Relaxed crystal structures

GeI2 (P-3m1), relaxed in HSE06:
{"group": "P-3m1", "cell": {"a": 4.275, "c": 7.548}, "sites": [["Ge", "1a", 0, 0, 0], ["I", "2d", "1/3", "2/3", 0.2286]]}

Ge2S3 (P-31m), relaxed in HSE06:
{"group": "P-31m", "cell": {"a": 6.242, "c": 8.557}, "sites": [["Ge", "4h", "1/3", "2/3", 0.1432], ["S", "6k", 0.3434, 0, 0.2456]]}

Ge2Se3 (P-31m), relaxed in HSE06:
{"group": "P-31m", "cell": {"a": 6.579, "c": 8.732}, "sites": [["Ge", "4h", "1/3", "2/3", 0.1404], ["Se", "6k", 0.3389, 0, 0.2479]]}

NaGeS2 (P2/m), relaxed in HSE06:
{"group": "P2/m", "cell": {"a": 8.552, "b": 3.615, "c": 6.897, "beta": 113.33}, "sites": [["Na", "1e", 0.5, 0.5, 0], ["Na", "1f", 0, 0.5, 0.5], ["Ge", "2m", 0.1533, 0, 0.0494], ["S", "2n", 0.2581, 0.5, 0.2699], ["S", "2m", 0.2335, 0, 0.7906]]}

LiGeSeS (P-1), relaxed in HSE06:
{"group": "P-1", "cell": {"a": 6.741, "b": 8.085, "c": 11.697, "alpha": 98.88, "beta": 105.61, "gamma": 110.75}, "sites": [["Li", "1a", 0, 0, 0], ["Li", "1f", 0.5, 0, 0.5], ["Li", "2i", 0.1562, 0.6397, 0.2454], ["Li", "2i", 0.2583, 0.2745, 0.3158], ["Ge", "2i", 0.1858, 0.622, 0.5578], ["Ge", "2i", 0.3, 0.7348, 0.8828], ["Ge", "2i", 0.4453, 1.0003, 0.8097], ["S", "2i", 0.0407, 0.3269, 0.1193], ["Se", "2i", 0.1332, 0.8973, 0.6175], ["S", "2i", 0.2393, 0.9528, 0.2222], ["Se", "2i", 0.3154, 0.5102, 0.7295], ["S", "2i", 0.4143, 0.6725, 0.4541], ["Se", "2i", 0.4235, 0.2518, 0.9338]]}

LiGeSeS (P-1), relaxed in HSE06:
{"group": "P-1", "cell": {"a": 6.816, "b": 8.851, "c": 10.467, "alpha": 95.46, "beta": 103.96, "gamma": 114.59}, "sites": [["Li", "1a", 0, 0, 0], ["Li", "1f", 0.5, 0, 0.5], ["Li", "2i", 0.1322, 0.6459, 0.1917], ["Li", "2i", 0.2785, 0.3116, 0.326], ["Ge", "2i", 0.1863, 0.6185, 0.5593], ["Ge", "2i", 0.2984, 0.7444, 0.9073], ["Ge", "2i", 0.4385, 0.9769, 0.7976], ["Se", "2i", 0.0613, 0.3295, 0.0806], ["S", "2i", 0.1377, 0.8555, 0.6047], ["Se", "2i", 0.2326, 0.9808, 0.2497], ["S", "2i", 0.3006, 0.5427, 0.7572], ["Se", "2i", 0.4263, 0.6638, 0.4306], ["S", "2i", 0.4398, 0.216, 0.8952]]}

NaGeS2 (P-1), relaxed in HSE06:
{"group": "P-1", "cell": {"a": 7.076, "b": 9.188, "c": 10.831, "alpha": 98.14, "beta": 104.58, "gamma": 112.6}, "sites": [["Na", "1a", 0, 0, 0], ["Na", "1f", 0.5, 0, 0.5], ["Na", "2i", 0.1252, 0.6498, 0.1872], ["Na", "2i", 0.2811, 0.3136, 0.3268], ["Ge", "2i", 0.1799, 0.6165, 0.5587], ["Ge", "2i", 0.3079, 0.751, 0.9039], ["Ge", "2i", 0.431, 0.9703, 0.8011], ["S", "2i", 0.0115, 0.3172, 0.081], ["S", "2i", 0.1365, 0.8495, 0.6111], ["S", "2i", 0.2757, 0.9936, 0.243], ["S", "2i", 0.3103, 0.5542, 0.7516], ["S", "2i", 0.3885, 0.6507, 0.4399], ["S", "2i", 0.4304, 0.2037, 0.9026]]}

Na2LiGe3S6 (P-1), relaxed in HSE06:
{"group": "P-1", "cell": {"a": 7.116, "b": 8.856, "c": 10.71, "alpha": 97.01, "beta": 104.95, "gamma": 113.37}, "sites": [["Na", "1a", 0, 0, 0], ["Na", "1f", 0.5, 0, 0.5], ["Li", "2i", 0.1628, 0.6518, 0.1793], ["Na", "2i", 0.2763, 0.3042, 0.3296], ["Ge", "2i", 0.182, 0.6175, 0.5552], ["Ge", "2i", 0.3051, 0.7404, 0.9004], ["Ge", "2i", 0.4342, 0.9783, 0.8032], ["S", "2i", 0.0153, 0.3352, 0.0854], ["S", "2i", 0.1443, 0.86, 0.6097], ["S", "2i", 0.2661, 0.9721, 0.2365], ["S", "2i", 0.3185, 0.5494, 0.7467], ["S", "2i", 0.3844, 0.6508, 0.4315], ["S", "2i", 0.4383, 0.2201, 0.9038]]}

Na2LiGe3SeS5 (P-1), relaxed in HSE06:
{"group": "P-1", "cell": {"a": 7.173, "b": 8.883, "c": 10.772, "alpha": 96, "beta": 104.83, "gamma": 114.55}, "sites": [["Na", "1a", 0, 0, 0], ["Na", "1f", 0.5, 0, 0.5], ["Li", "2i", 0.1594, 0.6497, 0.186], ["Na", "2i", 0.2694, 0.3021, 0.3307], ["Ge", "2i", 0.1835, 0.6147, 0.5554], ["Ge", "2i", 0.3018, 0.7393, 0.9059], ["Ge", "2i", 0.4387, 0.9736, 0.8024], ["S", "2i", 0.0201, 0.3338, 0.084], ["S", "2i", 0.1507, 0.8566, 0.6106], ["S", "2i", 0.2622, 0.9739, 0.2373], ["Se", "2i", 0.3123, 0.5293, 0.7533], ["S", "2i", 0.3862, 0.6511, 0.4322], ["S", "2i", 0.4455, 0.216, 0.8978]]}

Na2LiGe3Se2S4 (P-1), relaxed in HSE06:
{"group": "P-1", "cell": {"a": 7.159, "b": 8.789, "c": 11.176, "alpha": 97.21, "beta": 104.27, "gamma": 114.43}, "sites": [["Na", "1a", 0, 0, 0], ["Na", "1f", 0.5, 0, 0.5], ["Li", "2i", 0.1652, 0.642, 0.2172], ["Na", "2i", 0.2627, 0.2927, 0.3311], ["Ge", "2i", 0.1841, 0.6147, 0.5558], ["Ge", "2i", 0.3006, 0.736, 0.895], ["Ge", "2i", 0.4407, 0.9777, 0.8021], ["S", "2i", 0.0226, 0.3355, 0.0991], ["S", "2i", 0.157, 0.8615, 0.6138], ["S", "2i", 0.2563, 0.9591, 0.2352], ["Se", "2i", 0.3094, 0.5241, 0.7415], ["S", "2i", 0.3904, 0.6504, 0.438], ["Se", "2i", 0.4295, 0.2258, 0.9098]]}

NaLi2Ge3SeS5 (P-1), relaxed in HSE06:
{"group": "P-1", "cell": {"a": 6.8, "b": 8.745, "c": 11.081, "alpha": 98.05, "beta": 105.8, "gamma": 112.43}, "sites": [["Na", "1a", 0, 0, 0], ["Na", "1f", 0.5, 0, 0.5], ["Li", "2i", 0.1911, 0.6491, 0.2162], ["Li", "2i", 0.2781, 0.3336, 0.3339], ["Ge", "2i", 0.1875, 0.6189, 0.5574], ["Ge", "2i", 0.3071, 0.7384, 0.8892], ["Ge", "2i", 0.432, 0.9822, 0.8007], ["S", "2i", 0.0363, 0.3403, 0.1132], ["S", "2i", 0.1273, 0.8545, 0.6086], ["S", "2i", 0.2532, 0.954, 0.2351], ["S", "2i", 0.3369, 0.551, 0.7398], ["S", "2i", 0.4112, 0.6535, 0.446], ["Se", "2i", 0.4125, 0.2296, 0.9099]]}

KNa2Ge3S6 (P-1), relaxed in HSEsol:
{"group": "P-1", "cell": {"a": 6.905, "b": 9.262, "c": 11.236, "alpha": 101.67, "beta": 108.1, "gamma": 106.28}, "sites": [["Na", "1a", 0, 0, 0], ["Na", "1f", 0.5, 0, 0.5], ["K", "2i", 0.0272, 0.6552, 0.1828], ["Na", "2i", 0.2782, 0.3151, 0.3287], ["Ge", "2i", 0.1748, 0.6158, 0.557], ["Ge", "2i", 0.3347, 0.7628, 0.9], ["Ge", "2i", 0.41, 0.9655, 0.7991], ["S", "2i", -0.0206, 0.3021, 0.0876], ["S", "2i", 0.1029, 0.8406, 0.6113], ["S", "2i", 0.3034, 0.0058, 0.245], ["S", "2i", 0.3507, 0.5698, 0.7474], ["S", "2i", 0.3674, 0.6452, 0.4403], ["S", "2i", 0.3798, 0.186, 0.9086]]}

CsNa2Ge3S6 (P-1), relaxed in HSEsol:
{"group": "P-1", "cell": {"a": 7.002, "b": 9.83, "c": 11.469, "alpha": 104.81, "beta": 108.13, "gamma": 105.58}, "sites": [["Na", "1a", 0, 0, 0], ["Na", "1f", 0.5, 0, 0.5], ["Cs", "2i", -0.0123, 0.6504, 0.1737], ["Na", "2i", 0.2765, 0.3099, 0.3352], ["Ge", "2i", 0.1745, 0.6126, 0.5537], ["Ge", "2i", 0.341, 0.7754, 0.8954], ["Ge", "2i", 0.4125, 0.9594, 0.7957], ["S", "2i", 0.9695, 0.2831, 0.0961], ["S", "2i", 0.1034, 0.829, 0.6081], ["S", "2i", 0.3092, 0.0107, 0.2508], ["S", "2i", 0.3663, 0.5885, 0.7449], ["S", "2i", 0.3589, 0.6303, 0.4368], ["S", "2i", 0.3803, 0.1702, 0.9111]]}

KNa2Ge3S6 (P-1), relaxed in HSE06:
{"group": "P-1", "cell": {"a": 7.022, "b": 9.381, "c": 11.347, "alpha": 101.5, "beta": 108.24, "gamma": 106.5}, "sites": [["Na", "1a", 0, 0, 0], ["Na", "1f", 0.5, 0, 0.5], ["K", "2i", 0.0299, 0.6549, 0.1823], ["Na", "2i", 0.2796, 0.3155, 0.3292], ["Ge", "2i", 0.1741, 0.6157, 0.5574], ["Ge", "2i", 0.3336, 0.7638, 0.8999], ["Ge", "2i", 0.4113, 0.9649, 0.7985], ["S", "2i", 0.9778, 0.3001, 0.0887], ["S", "2i", 0.106, 0.8401, 0.6112], ["S", "2i", 0.3052, 0.0062, 0.2451], ["S", "2i", 0.3481, 0.5713, 0.7484], ["S", "2i", 0.3653, 0.6442, 0.4419], ["S", "2i", 0.3851, 0.1851, 0.908]]}

NaLi2Ge3SeS5 (P-1), relaxed in HSEsol:
{"group": "P-1", "cell": {"a": 6.677, "b": 8.765, "c": 10.546, "alpha": 97.57, "beta": 104, "gamma": 113.02}, "sites": [["Na", "1a", 0, 0, 0], ["Na", "1f", 0.5, 0, 0.5], ["Li", "2i", 0.1803, 0.6654, 0.2027], ["Li", "2i", 0.2897, 0.322, 0.3334], ["Ge", "2i", 0.1866, 0.6173, 0.5578], ["Ge", "2i", 0.3015, 0.7377, 0.9033], ["Ge", "2i", 0.4294, 0.974, 0.8023], ["Se", "2i", 0.0645, 0.3467, 0.0909], ["S", "2i", 0.1226, 0.8499, 0.6101], ["S", "2i", 0.2575, 0.9791, 0.2433], ["S", "2i", 0.3279, 0.5484, 0.7491], ["S", "2i", 0.4122, 0.652, 0.4375], ["S", "2i", 0.4297, 0.2181, 0.8998]]}

Na2LiGe3SeS5 (P-1), relaxed in HSEsol:
{"group": "P-1", "cell": {"a": 7.014, "b": 8.925, "c": 10.652, "alpha": 97.52, "beta": 102.51, "gamma": 115.5}, "sites": [["Na", "1a", 0, 0, 0], ["Na", "1f", 0.5, 0, 0.5], ["Li", "2i", 0.1659, 0.6378, 0.2014], ["Na", "2i", 0.2764, 0.3101, 0.3283], ["Ge", "2i", 0.1844, 0.6176, 0.558], ["Ge", "2i", 0.2967, 0.7397, 0.9013], ["Ge", "2i", 0.4413, 0.9793, 0.8054], ["S", "2i", 0.0321, 0.3378, 0.0863], ["S", "2i", 0.1502, 0.8576, 0.6153], ["Se", "2i", 0.2347, 0.9617, 0.2418], ["S", "2i", 0.3031, 0.5452, 0.7459], ["S", "2i", 0.3986, 0.6545, 0.4347], ["S", "2i", 0.4475, 0.2197, 0.9077]]}
